Relaxed structures from a DFT study of these cases:
- methoxo(methyl)bis(methylcyclopentadienyl)hafnium adsorbed on a full inhibitor layer of pyridine (bound by pyridine → pyridine*; 2.5 per nm²) on bare Ru(0001)
- the reaction Hf(MeCp)2Me(OMe) → C14H19HfO* + H* (by C-H scission; Hf(MeCp)2Me(OMe) = methoxo(methyl)bis(methylcyclopentadienyl)hafnium) at a full inhibitor layer of pyridine (bound by pyridine → pyridine*; 2.5 per nm²) on bare Ru(0001)
- methoxo(methyl)bis(methylcyclopentadienyl)hafnium adsorbed on a full inhibitor layer of pyridine (bound by pyridine → pyridine*; 2.5 per nm²), less one molecule per cell, on bare Ru(0001)
- the reaction Hf(MeCp)2Me(OMe) → C14H19HfO* + H* (by C-H scission; Hf(MeCp)2Me(OMe) = methoxo(methyl)bis(methylcyclopentadienyl)hafnium) at a full inhibitor layer of pyridine (bound by pyridine → pyridine*; 2.5 per nm²), less one molecule per cell, on bare Ru(0001)

They can include metastable forms and reference structures, such as a clean host or a free molecule. Learned potentials proposed many of the starting structures, and made any amorphous part.

A slab (C34H40HfN4ORu100), relaxed in r2SCAN+rVV10 with the first 50 atoms held:
180
Lattice="13.485 0 0 -6.7425 11.6784 0 0 0 30" pbc="T T F"
Ru 0 1.557 6
Ru 2.697 1.557 6
Ru 5.394 1.557 6
Ru 8.091 1.557 6
Ru 10.788 1.557 6
Ru -1.349 3.893 6
Ru 1.348 3.893 6
Ru 4.045 3.893 6
Ru 6.742 3.893 6
Ru 9.439 3.893 6
Ru -2.697 6.229 6
Ru 0 6.229 6
Ru 2.697 6.229 6
Ru 5.394 6.229 6
Ru 8.091 6.229 6
Ru -4.046 8.564 6
Ru -1.349 8.564 6
Ru 1.348 8.564 6
Ru 4.045 8.564 6
Ru 6.742 8.564 6
Ru -5.394 10.9 6
Ru -2.697 10.9 6
Ru 0 10.9 6
Ru 2.697 10.9 6
Ru 5.394 10.9 6
Ru 1.348 0.779 8.126
Ru 4.045 0.779 8.126
Ru 6.742 0.779 8.126
Ru 9.439 0.779 8.126
Ru 12.136 0.779 8.126
Ru 0 3.114 8.126
Ru 2.697 3.114 8.126
Ru 5.394 3.114 8.126
Ru 8.091 3.114 8.126
Ru 10.788 3.114 8.126
Ru -1.349 5.45 8.126
Ru 1.348 5.45 8.126
Ru 4.045 5.45 8.126
Ru 6.742 5.45 8.126
Ru 9.439 5.45 8.126
Ru -2.697 7.786 8.126
Ru 0 7.786 8.126
Ru 2.697 7.786 8.126
Ru 5.394 7.786 8.126
Ru 8.091 7.786 8.126
Ru -4.046 10.121 8.126
Ru -1.349 10.121 8.126
Ru 1.348 10.121 8.126
Ru 4.045 10.121 8.126
Ru 6.742 10.121 8.126
Ru 2.708 1.549 10.241
Ru 5.386 1.556 10.246
Ru 8.093 1.565 10.24
Ru -1.363 3.887 10.24
Ru 1.339 3.875 10.248
Ru -2.705 6.225 10.244
Ru 0.006 6.226 10.21
Ru 2.699 6.218 10.239
Ru 5.395 6.229 10.237
Ru 1.347 8.57 10.245
Ru 4.057 8.56 10.23
Ru 6.74 8.559 10.245
Ru 2.685 10.889 10.235
Ru 0 1.563 10.256
Ru 10.791 1.561 10.25
Ru 4.037 3.887 10.257
Ru 6.751 3.878 10.255
Ru 9.442 3.882 10.255
Ru 8.087 6.223 10.26
Ru -4.045 8.567 10.254
Ru -1.357 8.559 10.258
Ru -5.384 10.887 10.267
Ru -2.696 10.906 10.268
Ru 0.003 10.881 10.251
Ru 5.407 10.892 10.257
Ru 6.787 0.713 12.328
Ru 1.352 0.772 12.277
Ru 9.461 0.794 12.27
Ru 12.166 0.752 12.279
Ru 10.758 3.05 12.329
Ru 2.698 3.119 12.286
Ru 1.356 5.429 12.306
Ru 9.392 5.423 12.279
Ru -1.385 5.451 12.342
Ru 4.035 5.451 12.268
Ru 6.727 5.451 12.28
Ru 2.664 7.736 12.31
Ru -2.696 7.752 12.33
Ru -0.009 7.781 12.264
Ru -1.298 10.079 12.288
Ru 4.067 10.166 12.334
Ru 6.756 10.166 12.291
Ru 4.064 0.809 12.388
Ru -0.03 3.055 12.387
Ru 8.078 3.109 12.383
Ru 5.367 3.166 12.351
Ru 5.374 7.768 12.353
Ru 8.082 7.757 12.377
Ru 1.392 10.062 12.359
Ru -4.049 10.156 12.405
C 5.98 0.511 14.411
N 4.733 1.14 14.423
C 7.306 2.638 14.444
C -1.298 3.528 14.372
C 1.093 3.99 14.403
N 0.931 5.351 14.379
C -0.391 5.818 14.363
C 9.179 7.31 14.405
C 3.58 7.402 14.387
N -2.977 7.737 14.423
N 4.821 8.032 14.396
C -2.765 9.09 14.427
C 4.751 9.422 14.412
C 2.256 9.533 14.42
C 7.234 1.183 14.465
C 4.806 2.53 14.459
C 0.039 3.042 14.536
C 6.005 3.29 14.503
C -1.521 4.96 14.452
C 2.329 8.078 14.461
C 8.068 8.192 14.52
C -5.143 9.615 14.488
C 3.557 10.185 14.487
H 2.105 3.661 14.636
C -3.797 10.072 14.562
H 11.371 2.869 14.664
H 3.599 6.345 14.661
H 9.045 6.262 14.678
H -0.516 6.856 14.672
H -1.738 9.372 14.66
H 5.668 9.913 14.715
H -0.786 11.149 14.723
H 8.088 0.633 14.848
H 3.891 3.011 14.784
H 1.494 7.509 14.843
H -5.915 10.306 14.815
H 0.246 2.061 14.938
H 5.948 4.307 14.882
H -2.439 5.343 14.88
H 7.123 7.839 14.918
H -3.544 11.058 14.933
H 3.631 11.189 14.886
H 8.111 3.094 15.018
H 1.44 9.995 14.981
H 10.225 1.492 15.54
H 12.525 0.555 15.557
C 12.699 0.254 16.597
C 10.005 1.648 16.587
H 0.285 0.056 16.714
H 5.436 10.974 16.728
H 10.284 3.841 16.836
H -0.557 4.276 16.974
H 1.262 2.297 17.052
C 10.026 2.882 17.263
H 2.785 11.267 17.301
C 9.623 0.644 17.515
C -0.302 3.678 17.837
C 0.653 2.633 17.877
Hf 11.889 1.541 18.273
C 9.679 2.635 18.619
H 1.916 0.377 18.844
C 9.395 1.253 18.767
H 4.157 10.107 19.027
C -0.863 3.793 19.128
C 0.696 2.104 19.189
H 9.587 3.379 19.397
H -1.622 4.498 19.428
O 12.065 0.073 19.538
H 5.831 9.77 19.492
C 1.576 0.999 19.672
C 4.968 10.412 19.702
H 2.183 11.181 19.911
C 8.927 0.586 20.018
C -0.253 2.822 19.957
H 2.461 1.4 20.172
H 7.908 0.9 20.255
H 1.044 0.362 20.38
H 4.645 10.221 20.732
H 9.558 0.84 20.873
H -0.486 2.633 20.995

A slab (C29H35HfN3ORu100), relaxed in r2SCAN+rVV10 with the first 50 atoms held:
169
Lattice="13.485 0 0 -6.7425 11.6784 0 0 0 27.5" pbc="T T F"
Ru 0 1.557 6
Ru 2.697 1.557 6
Ru 5.394 1.557 6
Ru 8.091 1.557 6
Ru 10.788 1.557 6
Ru -1.349 3.893 6
Ru 1.348 3.893 6
Ru 4.045 3.893 6
Ru 6.742 3.893 6
Ru 9.439 3.893 6
Ru -2.697 6.229 6
Ru 0 6.229 6
Ru 2.697 6.229 6
Ru 5.394 6.229 6
Ru 8.091 6.229 6
Ru -4.046 8.564 6
Ru -1.349 8.564 6
Ru 1.348 8.564 6
Ru 4.045 8.564 6
Ru 6.742 8.564 6
Ru -5.394 10.9 6
Ru -2.697 10.9 6
Ru 0 10.9 6
Ru 2.697 10.9 6
Ru 5.394 10.9 6
Ru 1.348 0.779 8.126
Ru 4.045 0.779 8.126
Ru 6.742 0.779 8.126
Ru 9.439 0.779 8.126
Ru 12.136 0.779 8.126
Ru 0 3.114 8.126
Ru 2.697 3.114 8.126
Ru 5.394 3.114 8.126
Ru 8.091 3.114 8.126
Ru 10.788 3.114 8.126
Ru -1.349 5.45 8.126
Ru 1.348 5.45 8.126
Ru 4.045 5.45 8.126
Ru 6.742 5.45 8.126
Ru 9.439 5.45 8.126
Ru -2.697 7.786 8.126
Ru 0 7.786 8.126
Ru 2.697 7.786 8.126
Ru 5.394 7.786 8.126
Ru 8.091 7.786 8.126
Ru -4.046 10.121 8.126
Ru -1.349 10.121 8.126
Ru 1.348 10.121 8.126
Ru 4.045 10.121 8.126
Ru 6.742 10.121 8.126
Ru -0.003 1.548 10.235
Ru 2.7 1.551 10.233
Ru 8.095 1.555 10.242
Ru 10.789 1.563 10.244
Ru -1.353 3.881 10.238
Ru 1.357 3.897 10.235
Ru -2.712 6.23 10.237
Ru 0.013 6.226 10.217
Ru 2.698 6.224 10.25
Ru 8.08 6.229 10.247
Ru -4.047 8.572 10.248
Ru -1.357 8.568 10.242
Ru 4.049 8.563 10.236
Ru 6.751 8.563 10.247
Ru -2.692 10.896 10.242
Ru 5.394 1.558 10.254
Ru 4.052 3.893 10.275
Ru 6.746 3.891 10.262
Ru 9.447 3.884 10.266
Ru 5.391 6.228 10.253
Ru 1.35 8.575 10.253
Ru -5.392 10.883 10.258
Ru -0.003 10.9 10.269
Ru 2.693 10.893 10.263
Ru 5.393 10.886 10.271
Ru 1.364 0.777 12.267
Ru 4.014 0.813 12.279
Ru 6.731 0.779 12.324
Ru 9.466 0.793 12.304
Ru 12.154 0.766 12.279
Ru 0.028 3.046 12.326
Ru 2.724 3.092 12.289
Ru 5.377 3.13 12.309
Ru 1.319 5.408 12.346
Ru 4.029 5.412 12.301
Ru 6.722 5.449 12.286
Ru -1.381 5.464 12.312
Ru 9.418 5.457 12.268
Ru -2.682 7.778 12.312
Ru -0.007 7.785 12.262
Ru 5.399 7.759 12.332
Ru -1.315 10.104 12.304
Ru 1.321 10.102 12.32
Ru 4.041 10.14 12.349
Ru 6.757 10.172 12.293
Ru 8.117 3.134 12.36
Ru 10.857 3.115 12.371
Ru 2.637 7.755 12.363
Ru 8.099 7.767 12.392
Ru -4.065 10.183 12.434
C 8.164 1.754 14.29
C 3.797 7.136 14.333
H 9.096 1.178 14.407
C -1.849 3.482 14.435
C 0.665 3.662 14.415
N 0.696 5.055 14.37
C -0.566 5.655 14.392
C -4.225 7.443 14.415
N 5.028 7.782 14.41
N -2.891 7.855 14.402
C -2.67 9.212 14.38
C 2.54 9.233 14.403
C 4.988 9.161 14.427
C -0.516 2.873 14.477
C -1.797 4.945 14.452
C 2.542 7.8 14.502
C 8.155 8.329 14.519
C -5.045 9.757 14.495
C 3.797 9.934 14.493
C 6.849 1.18 14.597
C 8.09 3.179 14.611
H 6.288 5.528 14.595
H 3.834 6.062 14.556
H -1.627 9.504 14.567
C -3.691 10.192 14.568
H 1.616 3.204 14.686
H 9.114 6.407 14.718
H -0.577 6.704 14.688
H 5.912 9.636 14.726
H 1.628 9.765 14.69
H 6.652 0.131 14.788
H -0.422 1.856 14.848
H -2.64 5.495 14.847
H -5.801 10.454 14.841
H 8.936 3.8 14.87
H 1.698 7.246 14.895
H 3.839 10.92 14.934
H -3.431 11.175 14.943
C 5.985 2.281 14.966
C 6.735 3.469 15.037
H 7.231 7.965 14.954
H 10.894 3.015 15.088
H 4.93 2.197 15.181
C 6.272 4.82 15.447
H 5.248 4.799 15.819
H 6.921 5.25 16.214
H 10.11 0.959 16.35
H 2.289 11.241 16.488
H 9.138 5.33 16.807
H 4.997 0.076 16.873
C 9.256 0.549 16.905
Hf 7.556 2.005 16.898
O 8.59 3.483 17.541
H 10.449 4.347 17.482
C 5.545 0.633 17.621
H 4.541 2.633 17.607
C 9.394 4.617 17.602
H 9.596 0.389 17.932
C 5.315 1.986 17.994
H 0.342 10.861 18.296
C 6.638 0.162 18.368
H 9.273 5.127 18.564
C 6.241 2.336 19.008
H 6.01 4.469 19.08
C 7.073 1.214 19.216
C 6.327 3.645 19.719
H 7.911 1.177 19.895
H 7.347 3.844 20.047
H 5.683 3.645 20.602

A slab (C29H35HfN3ORu100), relaxed in r2SCAN+rVV10 with the first 50 atoms held:
169
Lattice="13.485 0 0 -6.7425 11.6784 0 0 0 27.5" pbc="T T F"
Ru 0 1.557 6
Ru 2.697 1.557 6
Ru 5.394 1.557 6
Ru 8.091 1.557 6
Ru 10.788 1.557 6
Ru -1.349 3.893 6
Ru 1.348 3.893 6
Ru 4.045 3.893 6
Ru 6.742 3.893 6
Ru 9.439 3.893 6
Ru -2.697 6.229 6
Ru 0 6.229 6
Ru 2.697 6.229 6
Ru 5.394 6.229 6
Ru 8.091 6.229 6
Ru -4.046 8.564 6
Ru -1.349 8.564 6
Ru 1.348 8.564 6
Ru 4.045 8.564 6
Ru 6.742 8.564 6
Ru -5.394 10.9 6
Ru -2.697 10.9 6
Ru 0 10.9 6
Ru 2.697 10.9 6
Ru 5.394 10.9 6
Ru 1.348 0.779 8.126
Ru 4.045 0.779 8.126
Ru 6.742 0.779 8.126
Ru 9.439 0.779 8.126
Ru 12.136 0.779 8.126
Ru 0 3.114 8.126
Ru 2.697 3.114 8.126
Ru 5.394 3.114 8.126
Ru 8.091 3.114 8.126
Ru 10.788 3.114 8.126
Ru -1.349 5.45 8.126
Ru 1.348 5.45 8.126
Ru 4.045 5.45 8.126
Ru 6.742 5.45 8.126
Ru 9.439 5.45 8.126
Ru -2.697 7.786 8.126
Ru 0 7.786 8.126
Ru 2.697 7.786 8.126
Ru 5.394 7.786 8.126
Ru 8.091 7.786 8.126
Ru -4.046 10.121 8.126
Ru -1.349 10.121 8.126
Ru 1.348 10.121 8.126
Ru 4.045 10.121 8.126
Ru 6.742 10.121 8.126
Ru -0.002 1.548 10.236
Ru 2.7 1.551 10.233
Ru 8.095 1.555 10.241
Ru 10.788 1.562 10.243
Ru -1.353 3.881 10.238
Ru 1.357 3.897 10.235
Ru -2.713 6.23 10.238
Ru 0.013 6.225 10.217
Ru 8.08 6.229 10.245
Ru -4.047 8.572 10.248
Ru -1.357 8.568 10.241
Ru 4.049 8.562 10.236
Ru 6.751 8.562 10.247
Ru -2.692 10.896 10.243
Ru 5.394 1.559 10.253
Ru 4.052 3.893 10.276
Ru 6.747 3.891 10.263
Ru 9.447 3.884 10.267
Ru 2.698 6.224 10.25
Ru 5.391 6.227 10.253
Ru 1.351 8.575 10.252
Ru -5.391 10.883 10.258
Ru -0.003 10.899 10.269
Ru 2.694 10.893 10.263
Ru 5.393 10.887 10.272
Ru 1.364 0.778 12.267
Ru 4.017 0.814 12.28
Ru 6.73 0.777 12.322
Ru 9.465 0.793 12.305
Ru 12.154 0.766 12.28
Ru 0.028 3.046 12.326
Ru 2.726 3.093 12.29
Ru 5.377 3.133 12.308
Ru 1.319 5.408 12.345
Ru 4.033 5.412 12.304
Ru 6.723 5.449 12.285
Ru -1.381 5.465 12.31
Ru 9.418 5.457 12.268
Ru -2.683 7.779 12.311
Ru -0.007 7.785 12.261
Ru 5.4 7.76 12.329
Ru -1.317 10.104 12.304
Ru 1.32 10.103 12.317
Ru 4.042 10.14 12.35
Ru 6.757 10.172 12.293
Ru 8.116 3.135 12.363
Ru 10.857 3.115 12.37
Ru 2.636 7.758 12.365
Ru 8.099 7.766 12.391
Ru -4.065 10.184 12.436
C 8.178 1.756 14.287
C 3.812 7.125 14.326
H 9.119 1.192 14.403
C -1.853 3.485 14.434
C 0.661 3.661 14.415
N 0.693 5.054 14.367
C -0.568 5.656 14.39
C -4.22 7.451 14.417
N 5.037 7.78 14.408
N -2.887 7.865 14.401
C -2.668 9.224 14.378
C 2.539 9.209 14.409
C 4.986 9.158 14.431
C -0.521 2.874 14.477
C -1.799 4.948 14.451
H 3.857 6.05 14.546
C 2.552 7.778 14.504
C 8.159 8.334 14.518
C -5.044 9.763 14.494
C 3.79 9.921 14.495
C 6.871 1.164 14.596
C 8.085 3.179 14.615
H 6.293 5.513 14.641
H -1.626 9.518 14.565
C -3.691 10.201 14.57
H 1.611 3.202 14.687
H 9.121 6.415 14.719
H -0.577 6.705 14.687
H 5.908 9.641 14.729
H 1.623 9.734 14.694
H 6.688 0.111 14.782
H -0.429 1.857 14.848
H -2.643 5.499 14.844
H -5.803 10.458 14.839
H 8.924 3.809 14.875
H 1.714 7.214 14.893
H 3.825 10.908 14.933
H -3.433 11.185 14.943
C 5.994 2.25 14.974
H 7.235 7.968 14.952
H 10.887 3.018 15.083
C 6.728 3.446 15.052
H 4.941 2.152 15.192
C 6.245 4.787 15.475
H 5.208 4.752 15.809
H 10.132 0.943 16.338
H 6.864 5.198 16.279
H 2.318 11.222 16.495
H 9.153 5.301 16.777
H 4.985 0.091 16.877
C 9.282 0.535 16.9
Hf 7.573 1.982 16.899
O 8.59 3.47 17.542
H 10.443 4.346 17.529
C 5.552 0.628 17.624
C 9.384 4.613 17.602
H 4.569 2.637 17.658
H 9.629 0.385 17.928
C 5.342 1.976 18.025
C 6.651 0.131 18.346
H 0.344 10.827 18.25
H 9.222 5.149 18.543
C 6.286 2.3 19.03
H 6.08 4.434 19.137
C 7.11 1.165 19.206
C 6.396 3.596 19.761
H 7.958 1.104 19.873
H 7.422 3.779 20.079
H 5.762 3.589 20.651

A slab (C29H35HfN3ORu100), relaxed in r2SCAN+rVV10 with the first 50 atoms held:
169
Lattice="13.485 0 0 -6.7425 11.6784 0 0 0 27.5" pbc="T T F"
Ru 0 1.557 6
Ru 2.697 1.557 6
Ru 5.394 1.557 6
Ru 8.091 1.557 6
Ru 10.788 1.557 6
Ru -1.349 3.893 6
Ru 1.348 3.893 6
Ru 4.045 3.893 6
Ru 6.742 3.893 6
Ru 9.439 3.893 6
Ru -2.697 6.229 6
Ru 0 6.229 6
Ru 2.697 6.229 6
Ru 5.394 6.229 6
Ru 8.091 6.229 6
Ru -4.046 8.564 6
Ru -1.349 8.564 6
Ru 1.348 8.564 6
Ru 4.045 8.564 6
Ru 6.742 8.564 6
Ru -5.394 10.9 6
Ru -2.697 10.9 6
Ru 0 10.9 6
Ru 2.697 10.9 6
Ru 5.394 10.9 6
Ru 1.348 0.779 8.126
Ru 4.045 0.779 8.126
Ru 6.742 0.779 8.126
Ru 9.439 0.779 8.126
Ru 12.136 0.779 8.126
Ru 0 3.114 8.126
Ru 2.697 3.114 8.126
Ru 5.394 3.114 8.126
Ru 8.091 3.114 8.126
Ru 10.788 3.114 8.126
Ru -1.349 5.45 8.126
Ru 1.348 5.45 8.126
Ru 4.045 5.45 8.126
Ru 6.742 5.45 8.126
Ru 9.439 5.45 8.126
Ru -2.697 7.786 8.126
Ru 0 7.786 8.126
Ru 2.697 7.786 8.126
Ru 5.394 7.786 8.126
Ru 8.091 7.786 8.126
Ru -4.046 10.121 8.126
Ru -1.349 10.121 8.126
Ru 1.348 10.121 8.126
Ru 4.045 10.121 8.126
Ru 6.742 10.121 8.126
Ru -0.007 1.547 10.237
Ru 2.701 1.556 10.233
Ru 5.387 1.56 10.245
Ru 10.794 1.563 10.226
Ru -1.357 3.878 10.244
Ru 1.352 3.897 10.239
Ru -2.714 6.225 10.237
Ru 0.011 6.225 10.221
Ru 2.697 6.224 10.248
Ru -4.045 8.572 10.237
Ru -1.351 8.566 10.239
Ru 1.349 8.57 10.244
Ru 4.047 8.564 10.235
Ru 6.743 8.565 10.236
Ru -2.692 10.892 10.244
Ru 8.094 1.562 10.253
Ru 4.047 3.888 10.265
Ru 6.734 3.881 10.261
Ru 9.453 3.883 10.269
Ru 5.397 6.219 10.261
Ru 8.076 6.223 10.268
Ru -5.393 10.885 10.254
Ru 0 10.895 10.252
Ru 2.696 10.887 10.256
Ru 5.392 10.887 10.271
Ru 6.76 0.729 12.271
Ru 1.351 0.771 12.265
Ru 4.041 0.798 12.296
Ru 9.45 0.794 12.275
Ru 12.151 0.77 12.278
Ru 0.02 3.045 12.327
Ru 2.716 3.097 12.305
Ru 8.105 3.104 12.343
Ru 1.322 5.411 12.347
Ru 4.012 5.437 12.289
Ru 6.736 5.422 12.342
Ru 9.432 5.45 12.274
Ru -1.385 5.458 12.314
Ru -2.68 7.779 12.301
Ru -0.003 7.786 12.261
Ru 5.393 7.776 12.317
Ru 8.095 7.784 12.342
Ru -1.304 10.123 12.3
Ru 1.319 10.154 12.332
Ru 6.754 10.171 12.29
Ru 5.437 3.111 12.441
Ru 10.824 3.087 12.39
Ru 2.64 7.749 12.353
Ru 4.044 10.145 12.363
Ru -4.059 10.181 12.402
H 4.052 2.336 13.407
C 6.586 3.683 14.103
C 3.765 7.206 14.322
C -4.194 7.413 14.338
C -1.838 3.489 14.441
C 0.665 3.664 14.417
N 0.688 5.055 14.357
C -0.572 5.658 14.391
N -2.874 7.861 14.379
N 4.984 7.876 14.394
C -2.688 9.224 14.37
C 2.461 9.275 14.407
C 4.912 9.256 14.447
C -0.515 2.876 14.49
C -1.799 4.946 14.464
C 2.498 7.842 14.494
C 8.156 8.262 14.466
C -5.082 9.692 14.469
C 3.703 9.997 14.52
C -3.744 10.168 14.545
H 7.858 1.866 14.582
H 3.816 6.138 14.559
H 9.168 6.361 14.588
H -1.665 9.55 14.591
H 5.59 0.61 14.704
C 7.671 2.923 14.728
H 1.618 3.217 14.697
H -0.579 6.707 14.687
H 1.537 9.788 14.688
H 5.85 5.735 14.771
H 5.828 9.744 14.752
H -5.857 10.367 14.817
H -0.421 1.859 14.86
C 6.581 4.942 14.853
H -2.648 5.479 14.869
H 1.669 7.267 14.888
H 7.236 7.872 14.887
H 3.711 11 14.93
H -3.514 11.143 14.947
H 10.864 3.009 15.025
H 3.582 4.153 15.255
C 5.452 0.8 15.763
C 8.236 3.686 15.796
H 3.327 1.456 15.871
C 7.587 4.93 15.865
C 3.962 4.213 16.282
C 4.255 1.232 16.378
Hf 5.894 3.107 16.538
H 9.014 3.349 16.471
H 4.135 5.27 16.514
H 7.465 0.382 16.629
H 8.678 6.613 16.656
C 6.438 0.688 16.774
H 3.167 3.866 16.948
C 7.824 5.98 16.904
H 6.951 6.626 17.008
C 4.482 1.367 17.771
H 8.018 5.515 17.869
C 5.833 1.025 18.006
H 2.494 1.919 18.332
O 6.251 3.899 18.256
C 3.474 1.791 18.791
H 6.331 1.053 18.964
H 3.741 2.737 19.266
H 3.381 1.041 19.579
C 6.244 3.984 19.641
H 7.198 4.38 20.009
H 5.446 4.656 19.978
H 6.084 3.004 20.11

A slab (C29H35HfN3ORu100), relaxed in r2SCAN+rVV10 with the first 50 atoms held:
169
Lattice="13.485 0 0 -6.7425 11.6784 0 0 0 27.5" pbc="T T F"
Ru 0 1.557 6
Ru 2.697 1.557 6
Ru 5.394 1.557 6
Ru 8.091 1.557 6
Ru 10.788 1.557 6
Ru -1.349 3.893 6
Ru 1.348 3.893 6
Ru 4.045 3.893 6
Ru 6.742 3.893 6
Ru 9.439 3.893 6
Ru -2.697 6.229 6
Ru 0 6.229 6
Ru 2.697 6.229 6
Ru 5.394 6.229 6
Ru 8.091 6.229 6
Ru -4.046 8.564 6
Ru -1.349 8.564 6
Ru 1.348 8.564 6
Ru 4.045 8.564 6
Ru 6.742 8.564 6
Ru -5.394 10.9 6
Ru -2.697 10.9 6
Ru 0 10.9 6
Ru 2.697 10.9 6
Ru 5.394 10.9 6
Ru 1.348 0.779 8.126
Ru 4.045 0.779 8.126
Ru 6.742 0.779 8.126
Ru 9.439 0.779 8.126
Ru 12.136 0.779 8.126
Ru 0 3.114 8.126
Ru 2.697 3.114 8.126
Ru 5.394 3.114 8.126
Ru 8.091 3.114 8.126
Ru 10.788 3.114 8.126
Ru -1.349 5.45 8.126
Ru 1.348 5.45 8.126
Ru 4.045 5.45 8.126
Ru 6.742 5.45 8.126
Ru 9.439 5.45 8.126
Ru -2.697 7.786 8.126
Ru 0 7.786 8.126
Ru 2.697 7.786 8.126
Ru 5.394 7.786 8.126
Ru 8.091 7.786 8.126
Ru -4.046 10.121 8.126
Ru -1.349 10.121 8.126
Ru 1.348 10.121 8.126
Ru 4.045 10.121 8.126
Ru 6.742 10.121 8.126
Ru -0.006 1.547 10.237
Ru 2.702 1.556 10.233
Ru 5.388 1.56 10.246
Ru 10.793 1.563 10.226
Ru -1.357 3.879 10.244
Ru 1.352 3.896 10.239
Ru -2.714 6.225 10.237
Ru 0.01 6.225 10.221
Ru 2.697 6.225 10.248
Ru -4.045 8.572 10.237
Ru -1.351 8.566 10.238
Ru 1.35 8.571 10.244
Ru 4.047 8.564 10.235
Ru 6.744 8.565 10.236
Ru -2.691 10.892 10.245
Ru 8.094 1.562 10.253
Ru 4.047 3.888 10.266
Ru 6.733 3.88 10.261
Ru 9.453 3.883 10.269
Ru 5.397 6.219 10.26
Ru 8.077 6.223 10.267
Ru -5.394 10.885 10.254
Ru 0.001 10.895 10.252
Ru 2.696 10.887 10.256
Ru 5.391 10.887 10.271
Ru 6.761 0.729 12.272
Ru 1.35 0.771 12.265
Ru 4.043 0.798 12.296
Ru 9.451 0.795 12.275
Ru 12.152 0.77 12.278
Ru 0.02 3.046 12.326
Ru 2.716 3.097 12.308
Ru 8.106 3.104 12.341
Ru 1.323 5.412 12.345
Ru 4.012 5.438 12.289
Ru 6.736 5.422 12.342
Ru -1.385 5.458 12.313
Ru 9.432 5.45 12.274
Ru -2.68 7.78 12.302
Ru -0.002 7.786 12.261
Ru 5.392 7.776 12.316
Ru 8.094 7.785 12.339
Ru -1.305 10.123 12.3
Ru 1.321 10.154 12.332
Ru 6.753 10.172 12.29
Ru 5.437 3.11 12.441
Ru 10.823 3.087 12.389
Ru 2.641 7.749 12.351
Ru 4.046 10.146 12.367
Ru -4.059 10.181 12.399
H 4.054 2.33 13.406
C 6.586 3.687 14.099
C 3.766 7.214 14.325
C -4.188 7.41 14.337
C -1.832 3.495 14.439
C 0.67 3.667 14.416
N 0.694 5.058 14.356
C -0.564 5.662 14.391
N -2.869 7.859 14.38
N 4.984 7.884 14.393
C -2.683 9.222 14.371
C 2.459 9.282 14.411
C 4.91 9.267 14.442
C -0.51 2.881 14.491
C -1.792 4.952 14.465
C 2.497 7.849 14.493
C 8.16 8.258 14.464
C -5.078 9.689 14.467
C 3.699 10.005 14.522
C -3.74 10.166 14.542
H 7.853 1.867 14.573
H 3.817 6.147 14.564
H 9.174 6.357 14.586
H -1.66 9.548 14.595
H 5.577 0.59 14.727
C 7.672 2.925 14.719
H 1.622 3.219 14.694
H -0.571 6.712 14.684
H 1.534 9.792 14.696
H 5.825 9.755 14.746
H 5.852 5.738 14.776
H -5.853 10.363 14.816
H -0.418 1.864 14.86
C 6.583 4.944 14.854
H -2.64 5.485 14.87
H 1.669 7.272 14.886
H 7.241 7.867 14.884
H 3.706 11.008 14.933
H -3.51 11.142 14.941
H 10.865 3.013 15.016
H 3.619 4.108 15.149
C 5.474 0.78 15.792
C 8.237 3.682 15.791
C 7.592 4.928 15.862
H 3.34 1.387 15.973
C 3.934 4.15 16.199
C 4.292 1.192 16.448
Hf 5.891 3.106 16.527
H 9.017 3.344 16.463
H 4.067 5.204 16.467
H 7.529 0.42 16.579
H 8.696 6.599 16.658
C 6.502 0.701 16.762
H 3.105 3.772 16.804
C 7.836 5.974 16.903
H 6.968 6.628 17.007
C 4.57 1.342 17.832
H 8.025 5.506 17.867
C 5.937 1.035 18.014
O 6.185 3.964 18.225
H 3.002 2.588 18.622
C 3.593 1.712 18.897
H 6.468 1.088 18.954
H 2.893 0.891 19.076
C 6.079 4.099 19.603
H 4.097 1.926 19.838
H 5.08 4.453 19.881
H 6.812 4.825 19.975
H 6.258 3.146 20.116
